Relaxed surfaces of Rb2Zn2CdGeTe6 (C2/c)

Miller indices refer to the conventional cell with roughly a = 12.3 Å, b = 12.3 Å, c = 23.2 Å, beta = 97.3°. A slab's termination, or an adsorbate's site, needn't be the most stable one. Unless it was free, the lattice is the bulk crystal's, which may come from another functional.

A (001) slab (4 Cd, 4 Ge, 8 Rb, 24 Te and 8 Zn atoms), relaxed in r2SCAN:
48
Lattice="8.684 0 0 -0.0142 8.684 0 0 0 36.5358" pbc="T T F"
Te 8.497 1.082 7.882
Te 0.132 5.309 7.881
Rb 4.557 0.975 8.784
Rb 4.075 5.415 8.782
Ge 8.657 3.196 9.371
Zn 8.649 7.537 9.475
Te 2.168 3.099 10.841
Te 6.46 3.295 10.837
Te 6.439 7.396 10.866
Te 2.178 7.676 10.865
Zn 2.152 1.022 12.512
Cd 6.453 0.981 12.503
Cd 2.177 5.414 12.512
Zn 6.477 5.365 12.515
Te 4.19 0.937 14.144
Te 0.072 0.972 14.183
Te 8.554 5.414 14.191
Te 4.443 5.451 14.151
Zn 4.308 3.193 15.408
Ge 8.663 3.191 15.585
Rb 6.429 7.736 16.444
Rb 2.18 7.351 16.453
Te 6.527 2.996 17.055
Te 2.103 3.366 17.065
Te -0.003 7.435 19.471
Te 4.257 7.805 19.481
Rb 4.354 3.066 20.092
Rb 8.604 3.45 20.083
Ge 2.121 7.611 20.95
Zn 6.476 7.609 21.128
Te 2.23 5.388 22.345
Te 2.042 1.145 22.352
Te 6.608 1.181 22.392
Te 6.341 5.35 22.385
Cd 4.345 1.137 24.033
Zn 8.646 1.096 24.024
Zn 4.306 5.436 24.021
Cd 8.607 5.387 24.024
Te 8.606 3.125 25.671
Te 4.345 3.406 25.67
Te 4.324 7.507 25.699
Te 8.616 7.703 25.695
Zn 2.135 3.265 27.061
Ge 2.127 7.606 27.165
Rb 6.241 1.143 27.751
Rb 6.709 5.387 27.753
Te 2.301 1.036 28.654
Te 1.968 5.492 28.655

A (11-1) slab (8 Cd, 8 Ge, 16 Rb, 48 Te and 16 Zn atoms), relaxed in r2SCAN:
96
Lattice="8.684 0 0 -2.1284 23.963 0 0 0 33.1296" pbc="T T F"
Te 7.406 5.327 7.937
Te 3.189 4.938 8.213
Zn 1.013 6.185 8.547
Te 0.958 17.628 9.047
Rb 5.179 7.848 9.31
Te 5.512 17.82 9.253
Te 1.095 8.662 9.712
Zn -1.078 16.645 10.247
Rb 7.568 0.171 10.302
Cd 3.201 16.636 10.268
Rb 3.272 0.071 10.623
Cd 7.518 4.555 10.553
Te 3.301 21.107 10.573
Zn 3.29 4.434 10.703
Rb 1.385 12.055 10.758
Te -1.083 21.147 10.827
Te 5.31 11.732 10.93
Zn 1.105 19.503 10.942
Ge 5.439 19.729 11.092
Te 5.356 2.871 11.218
Te 1.139 2.891 11.274
Ge 1.135 7.909 12.161
Te -0.988 14.937 12.157
Te 3.342 6.512 12.409
Te 3.202 14.971 12.45
Te 7.561 6.631 12.559
Ge 5.448 13.565 12.63
Te 1.244 18.805 13.452
Te 5.377 18.811 13.556
Zn 5.453 2.2 13.718
Ge 1.035 2.061 13.755
Rb 5.277 9.395 13.819
Te 1.308 9.939 13.795
Cd -0.973 17.193 13.988
Zn 3.258 17.216 13.972
Te 7.622 0.537 14.096
Te 3.19 0.668 14.32
Rb -1.009 21.577 14.833
Zn 7.593 5.558 14.984
Cd 3.314 5.54 15.054
Te 5.665 12.866 15.119
Rb 0.903 13.425 15.138
Rb 3.239 21.652 15.139
Te 0.985 3.973 15.559
Te 5.573 3.991 15.586
Zn 1.103 8.935 16.322
Te 3.185 16.206 16.356
Te 7.52 7.691 16.527
Te -0.964 16.272 16.603
Te 3.371 7.757 16.774
Zn 5.452 15.028 16.808
Te 0.982 19.972 17.544
Te 5.57 19.99 17.571
Rb 3.317 2.311 17.991
Rb 5.653 10.538 17.992
Te 0.891 11.097 18.01
Zn -1.038 18.405 18.146
Cd 3.241 18.423 18.075
Rb 7.564 2.386 18.297
Te 3.366 23.295 18.81
Te -1.067 23.426 19.034
Cd 7.529 6.771 19.141
Zn 3.298 6.747 19.157
Te 5.248 14.024 19.334
Rb 1.279 14.568 19.31
Zn 1.102 21.763 19.411
Ge 5.52 21.902 19.375
Te 1.178 5.152 19.574
Te 5.311 5.158 19.677
Ge 1.108 10.398 20.499
Te -1.005 17.332 20.57
Te 3.353 8.992 20.68
Te 3.213 17.451 20.72
Te 7.543 9.026 20.972
Ge 5.421 16.054 20.968
Te 1.2 21.092 21.912
Te 5.416 21.072 21.856
Ge 1.117 4.234 22.038
Zn 5.451 4.46 22.187
Te 1.245 12.231 22.2
Te 7.638 2.816 22.303
Rb 5.171 11.908 22.371
Zn 3.265 19.529 22.427
Rb 3.284 23.892 22.506
Te 3.255 2.856 22.556
Cd -0.962 19.408 22.576
Rb -1.013 23.792 22.828
Cd 3.355 7.327 22.861
Zn 7.633 7.318 22.882
Te 5.461 15.301 23.418
Rb 1.376 16.115 23.82
Te 1.044 6.143 23.876
Te 5.597 6.335 24.082
Zn 5.542 17.778 24.582
Te 3.367 19.025 24.917
Te -0.85 18.636 25.193

A (11-1) slab (8 Cd, 8 Ge, 16 Rb, 48 Te and 16 Zn atoms), relaxed in r2SCAN:
96
Lattice="8.684 0 0 -2.1284 23.963 0 0 0 33.1296" pbc="T T F"
Te 7.452 5.262 7.944
Te 3.235 5.026 8.21
Zn 1.028 6.211 8.562
Te 0.961 17.632 9.053
Te 5.513 17.817 9.249
Rb 5.315 7.879 9.336
Te 1.018 8.676 9.716
Zn -1.078 16.649 10.249
Rb 7.565 0.168 10.291
Cd 3.205 16.643 10.273
Rb 3.268 0.065 10.62
Cd 7.524 4.541 10.579
Te 3.293 21.114 10.607
Zn 3.281 4.449 10.689
Rb 1.417 12.066 10.751
Te -1.071 21.148 10.828
Te 5.303 11.731 10.933
Zn 1.107 19.507 10.948
Ge 5.443 19.731 11.094
Te 5.34 2.876 11.211
Te 1.14 2.886 11.275
Ge 1.109 7.916 12.163
Te -0.984 14.93 12.151
Te 3.329 6.534 12.394
Te 3.207 14.972 12.454
Te 7.545 6.622 12.571
Ge 5.45 13.564 12.633
Te 1.245 18.794 13.456
Te 5.385 18.801 13.561
Zn 5.452 2.206 13.712
Ge 1.048 2.064 13.758
Rb 5.272 9.402 13.828
Te 1.284 9.948 13.79
Cd -0.971 17.181 13.988
Zn 3.264 17.214 13.981
Te 7.63 0.547 14.079
Te 3.197 0.666 14.32
Rb -1.006 21.573 14.828
Cd 3.313 5.552 15.039
Zn 7.586 5.551 14.997
Te 5.675 12.864 15.122
Rb 0.901 13.428 15.135
Rb 3.245 21.636 15.105
Te 0.99 3.975 15.557
Te 5.563 3.989 15.585
Zn 1.1 8.939 16.318
Te 3.187 16.199 16.365
Te 7.517 7.694 16.523
Te -0.961 16.269 16.607
Te 3.369 7.764 16.765
Zn 5.456 15.024 16.812
Te 0.993 19.974 17.544
Te 5.565 19.988 17.572
Rb 3.311 2.327 18.025
Rb 5.655 10.535 17.995
Te 0.881 11.099 18.008
Zn -1.03 18.412 18.132
Cd 3.242 18.411 18.091
Rb 7.561 2.39 18.301
Te 3.358 23.297 18.809
Zn 3.292 6.749 19.149
Cd 7.526 6.782 19.141
Te -1.074 23.416 19.051
Te 5.271 14.015 19.339
Rb 1.283 14.561 19.302
Zn 1.104 21.757 19.418
Ge 5.508 21.899 19.371
Te 1.171 5.162 19.569
Te 5.31 5.169 19.674
Ge 1.105 10.399 20.496
Te -0.99 17.341 20.558
Te 3.349 8.991 20.676
Te 3.226 17.429 20.735
Te 7.539 9.033 20.978
Ge 5.446 16.047 20.967
Te 1.215 21.087 21.919
Te 5.416 21.077 21.854
Ge 1.113 4.232 22.035
Zn 5.449 4.456 22.182
Te 1.252 12.232 22.197
Te 7.626 2.815 22.301
Rb 5.138 11.897 22.378
Zn 3.274 19.514 22.44
Te 3.263 2.849 22.523
Rb 3.288 23.898 22.51
Cd -0.968 19.422 22.55
Rb -1.009 23.795 22.839
Cd 3.351 7.32 22.856
Zn 7.634 7.314 22.881
Te 5.538 15.287 23.414
Rb 1.24 16.084 23.794
Te 1.042 6.146 23.88
Te 5.595 6.331 24.076
Zn 5.528 17.752 24.567
Te 3.32 18.937 24.92
Te -0.897 18.701 25.186

A (110) slab (8 Cd, 8 Ge, 16 Rb, 48 Te and 16 Zn atoms), relaxed in r2SCAN:
96
Lattice="8.684 0 0 -2.1142 23.1429 0 0 0 32.5464" pbc="T T F"
Te 5.236 4.427 7.759
Te 1.113 4.292 7.985
Rb 5.782 10.429 8.523
Te 0.904 10.537 8.478
Zn 3.206 5.634 8.749
Te 3.132 15.917 8.738
Cd 7.481 5.638 8.762
Te -1.079 16.273 8.95
Zn 5.406 15.173 9.527
Te 7.564 1.304 9.919
Zn 5.389 2.957 9.976
Ge 1.029 2.752 10.147
Te 3.21 1.318 10.208
Rb 3.264 21.447 10.23
Te 3.299 7.677 10.295
Rb -1.057 21.532 10.283
Ge 1.033 9.091 10.514
Te 7.466 7.679 10.597
Rb 0.959 13.585 10.566
Te 5.448 12.947 11.142
Cd 3.212 17.138 11.182
Zn -1.015 17.295 11.278
Te 1.054 18.921 11.507
Te 5.511 18.912 11.574
Te 5.515 4.103 12.312
Te 0.975 4.13 12.39
Cd 3.31 5.805 12.506
Zn 7.526 5.758 12.507
Te 1.239 10.288 12.802
Rb 5.148 9.743 12.974
Te -0.951 15.573 13.348
Ge 5.533 14.154 13.412
Te 3.274 15.479 13.545
Zn 1.144 20.036 13.848
Ge 5.451 20.187 13.86
Te 3.337 21.729 13.952
Te -1.094 21.678 14.1
Rb 3.278 1.638 14.171
Rb 7.538 1.605 14.438
Te 7.464 7.203 14.655
Zn 1.042 8.469 14.827
Te 3.297 7.18 14.916
Rb 0.975 13.088 15.322
Te 5.753 12.467 15.38
Zn 3.315 16.989 15.73
Cd -0.978 16.996 15.79
Te 1.281 18.625 16.015
Te 5.394 18.651 15.99
Te 5.275 3.724 16.531
Te 1.162 3.697 16.557
Zn 3.24 5.359 16.816
Cd 7.533 5.352 16.756
Rb 5.581 9.26 17.224
Te 0.803 9.881 17.167
Te 3.258 15.169 17.63
Zn 5.514 13.88 17.719
Te -0.909 15.145 17.892
Rb -0.983 20.743 18.109
Te 7.65 0.671 18.447
Rb 3.278 20.71 18.376
Te 3.218 0.62 18.595
Ge 1.105 2.161 18.686
Zn 5.412 2.312 18.699
Te 3.282 6.87 19.001
Ge 1.022 8.194 19.134
Te 7.506 6.775 19.199
Rb 1.408 12.606 19.573
Te 5.317 12.061 19.745
Cd 3.245 16.543 20.04
Zn -0.97 16.591 20.039
Te 1.041 18.245 20.234
Te 5.58 18.218 20.156
Te 1.045 3.437 20.972
Te 5.501 3.428 21.039
Zn 7.57 5.053 21.269
Cd 3.343 5.211 21.365
Te 1.107 9.402 21.404
Te -0.91 14.669 21.95
Rb 5.597 8.764 21.98
Ge 5.523 13.257 22.032
Rb 7.613 0.816 22.263
Rb 3.292 0.901 22.317
Te 3.257 14.672 22.251
Te 3.346 21.03 22.339
Ge 5.526 19.596 22.4
Zn 1.166 19.392 22.57
Te -1.008 21.044 22.627
Zn 1.15 7.175 23.02
Te 7.634 6.075 23.596
Te 3.424 6.431 23.808
Cd -0.926 16.711 23.785
Zn 3.35 16.715 23.797
Rb 0.774 11.92 24.024
Te 5.651 11.812 24.068
Te 5.442 18.057 24.562
Te 1.32 17.922 24.788

A (110) slab (8 Cd, 8 Ge, 16 Rb, 48 Te and 16 Zn atoms), relaxed in r2SCAN:
96
Lattice="8.684 0 0 -2.1142 23.1429 0 0 0 32.5464" pbc="T T F"
Te 5.257 4.437 7.758
Te 1.134 4.298 7.98
Rb 5.873 10.466 8.526
Te 0.955 10.562 8.49
Zn 3.224 5.64 8.748
Te 3.175 16.014 8.721
Cd 7.505 5.644 8.761
Te -1.036 16.203 8.968
Zn 5.411 15.175 9.533
Te 7.57 1.31 9.93
Zn 5.407 2.966 9.975
Ge 1.047 2.754 10.143
Te 3.236 1.325 10.202
Rb 3.266 21.434 10.206
Te 3.328 7.685 10.292
Rb -1.05 21.563 10.316
Ge 1.066 9.1 10.516
Te 7.495 7.691 10.591
Rb 1.12 13.597 10.587
Te 5.317 12.954 11.142
Cd 3.217 17.167 11.199
Zn -1.017 17.283 11.274
Te 1.04 18.924 11.51
Te 5.521 18.921 11.578
Te 5.533 4.118 12.309
Te 0.993 4.141 12.386
Cd 3.326 5.814 12.499
Zn 7.546 5.77 12.506
Te 1.259 10.292 12.808
Rb 5.166 9.737 12.969
Te -0.967 15.551 13.34
Ge 5.5 14.156 13.411
Te 3.255 15.504 13.554
Zn 1.139 20.039 13.851
Ge 5.459 20.191 13.867
Te 3.34 21.724 13.94
Te -1.091 21.686 14.119
Rb 3.292 1.65 14.16
Rb 7.545 1.613 14.406
Te 7.479 7.212 14.657
Zn 1.061 8.47 14.83
Te 3.314 7.178 14.916
Rb 0.963 13.084 15.325
Te 5.715 12.467 15.375
Zn 3.304 17.004 15.745
Cd -0.986 16.982 15.781
Te 1.262 18.628 16.018
Te 5.394 18.652 15.992
Te 5.293 3.72 16.528
Te 1.162 3.696 16.554
Zn 3.252 5.344 16.802
Cd 7.542 5.367 16.765
Rb 5.592 9.264 17.222
Te 0.841 9.881 17.171
Te 3.242 15.17 17.63
Zn 5.495 13.879 17.716
Te -0.924 15.137 17.889
Rb -0.99 20.736 18.141
Te 7.647 0.662 18.428
Rb 3.264 20.698 18.387
Te 3.215 0.624 18.606
Ge 1.097 2.157 18.679
Zn 5.417 2.309 18.695
Te 3.301 6.844 18.993
Ge 1.056 8.192 19.135
Te 7.523 6.797 19.207
Rb 1.39 12.611 19.577
Te 5.296 12.057 19.738
Cd 3.229 16.534 20.047
Zn -0.991 16.579 20.04
Te 1.022 18.23 20.238
Te 5.562 18.207 20.16
Te 1.035 3.428 20.968
Te 5.516 3.424 21.036
Zn 7.573 5.066 21.273
Cd 3.338 5.181 21.347
Te 1.239 9.394 21.405
Rb 5.435 8.752 21.959
Ge 5.49 13.248 22.03
Te -0.939 14.657 21.955
Rb 7.606 0.785 22.23
Rb 3.29 0.914 22.34
Te 3.228 14.664 22.255
Te 3.319 21.023 22.345
Ge 5.509 19.594 22.403
Zn 1.149 19.382 22.572
Te -1.014 21.038 22.616
Zn 1.145 7.173 23.013
Te 7.592 6.146 23.578
Te 3.381 6.334 23.826
Cd -0.949 16.704 23.785
Zn 3.331 16.709 23.799
Rb 0.682 11.882 24.021
Te 5.601 11.786 24.057
Te 5.422 18.05 24.567
Te 1.298 17.911 24.789

A (11-3) slab (8 Cd, 8 Ge, 16 Rb, 48 Te and 16 Zn atoms), relaxed in r2SCAN with the first 34 atoms held:
96
Lattice="8.684 0 0 -2.1568 33.2259 0 0 0 28.0916" pbc="T T F"
Te -0.964 20.346 11.92
Rb 0.923 17.126 12.007
Zn -1.047 22.948 12.147
Cd 3.238 22.91 12.126
Ge 1.063 10.844 12.225
Te 5.666 16.637 12.386
Te 1.232 13.403 12.628
Zn 5.466 19.375 12.744
Zn 3.245 7.146 12.928
Cd 7.54 7.102 12.901
Rb 5.221 13.038 13.129
Te 3.289 9.806 13.158
Te 7.53 9.93 13.298
Rb -1.022 30.243 13.699
Te 1.252 27.283 14.034
Te 5.357 27.279 13.986
Rb 3.233 30.52 13.973
Rb 3.294 2.706 14.118
Te 1.17 5.947 14.105
Te 5.275 5.943 14.058
Rb 7.549 2.983 14.393
Te -1.003 23.296 14.793
Te 3.238 23.42 14.933
Rb 1.306 20.188 14.962
Cd -1.013 26.124 15.191
Zn 3.282 26.08 15.163
Zn 1.061 13.851 15.348
Te 5.295 19.823 15.464
Te 0.861 16.589 15.706
Zn 7.574 10.278 15.944
Ge 5.464 22.381 15.866
Cd 3.289 10.316 15.966
Rb 5.604 16.099 16.085
Te 7.491 12.88 16.171
Te 5.246 21.256 8.024
Rb 3.218 24.247 8.148
Te -1.053 16.968 8.657
Te 3.318 17.169 8.788
Rb 1.467 14.073 8.926
Te 2.087 32.228 9.096
Cd 7.029 19.591 9.314
Rb 5.359 30.326 9.287
Te 5.251 13.6 9.45
Zn 3.828 19.63 9.371
Te 0.862 10.419 9.677
Ge 5.461 16.116 9.828
Te 7.437 6.699 10
Zn 1.022 7.853 9.967
Rb 5.637 10.13 9.96
Te 3.393 6.988 10.2
Ge 0.783 0.304 10.293
Cd 3.207 4.31 10.337
Te 3.358 27.572 10.292
Zn 7.635 4.247 10.523
Zn 5.74 0.412 10.625
Te -1.1 27.852 10.566
Te 5.569 23.995 10.813
Te 0.978 24.027 10.914
Te 5.492 2.93 11.024
Te 1.011 2.879 11.214
Ge 5.486 26.538 11.421
Zn 1.117 26.537 11.504
Te 0.824 32.528 11.537
Te 3.139 20.143 11.811
Te 5.484 32.771 12.158
Te 1.043 0.455 15.934
Te 3.389 13.083 16.281
Te 5.703 0.698 16.554
Zn 5.41 6.689 16.587
Ge 1.041 6.688 16.67
Te 5.516 30.347 16.877
Te 1.036 30.296 17.067
Te 5.549 9.198 17.178
Te 0.959 9.231 17.278
Te 7.628 5.374 17.526
Zn 0.787 32.814 17.467
Zn -1.107 28.979 17.568
Te 3.169 5.653 17.8
Cd 3.32 28.916 17.755
Ge 5.744 32.922 17.799
Te 3.134 26.238 17.891
Rb 0.89 23.096 18.131
Zn 5.505 25.373 18.124
Te -0.91 26.526 18.092
Ge 1.067 17.11 18.264
Te 5.665 22.807 18.414
Te 1.276 19.626 18.642
Zn 2.699 13.596 18.721
Rb 1.169 2.9 18.804
Cd -0.502 13.635 18.777
Te 4.44 0.998 18.996
Rb 5.06 19.153 19.166
Te 3.209 16.057 19.303
Te 7.58 16.258 19.434
Rb 3.309 8.978 19.943
Te 1.281 11.97 20.068
